Relaxed crystal structures

AlS (P63/mmc), relaxed in r2SCAN+rVV10:
{"group": "P6_3/mmc", "cell": {"a": 3.563, "c": 15.9}, "sites": [["Al", "4f", "1/3", "2/3", 0.1685], ["S", "4f", "1/3", "2/3", 0.6026]]}

MgS (Cmmm), relaxed in r2SCAN+rVV10:
{"group": "Cmmm", "cell": {"a": 5.182, "b": 19.021, "c": 3.777}, "sites": [["Mg", "2a", 0, 0, 0], ["S", "2b", 0.5, 0, 0], ["S", "4j", 0, 0.0961, 0.5], ["Mg", "4j", 0, 0.4021, 0.5], ["Mg", "4i", 0, 0.1849, 0], ["S", "4i", 0, 0.3133, 0]]}

AlS (Pnnm), relaxed in r2SCAN+rVV10:
{"group": "Pnnm", "cell": {"a": 5.387, "b": 9.3, "c": 3.616}, "sites": [["Al", "4g", 0.0928, 0.1286, 0], ["S", "4g", 0.8458, 0.3318, 0]]}

MgS2 (Pnnm), relaxed in r2SCAN+rVV10:
{"group": "Pnnm", "cell": {"a": 4.92, "b": 6.093, "c": 3.846}, "sites": [["Mg", "2a", 0, 0, 0], ["S", "4g", 0.1705, 0.3975, 0]]}

AlS (P-3m1), relaxed in r2SCAN+rVV10:
{"group": "P-3m1", "cell": {"a": 3.573, "c": 7.94}, "sites": [["Al", "2c", 0, 0, 0.1627], ["S", "2d", "1/3", "2/3", 0.2944]]}

MgAl2S4 (C2/m), relaxed in r2SCAN+rVV10:
{"group": "I2/m", "cell": {"a": 5.985, "b": 3.519, "c": 11.849, "beta": 92.03}, "sites": [["Mg", "2a", 0, 0, 0], ["Al", "4i", 0.9842, 0, 0.2657], ["S", "4i", 0.3435, 0, 0.3579], ["S", "4i", 0.3283, 0, 0.8687]]}

MgAl2S4 (C2/m), relaxed in r2SCAN+rVV10:
{"group": "C2/m", "cell": {"a": 12.144, "b": 3.501, "c": 6.02, "beta": 100.34}, "sites": [["Mg", "2a", 0, 0, 0], ["Al", "4i", 0.2515, 0, 0.7431], ["S", "4i", 0.1394, 0, 0.373], ["S", "4i", 0.636, 0, 0.8853]]}
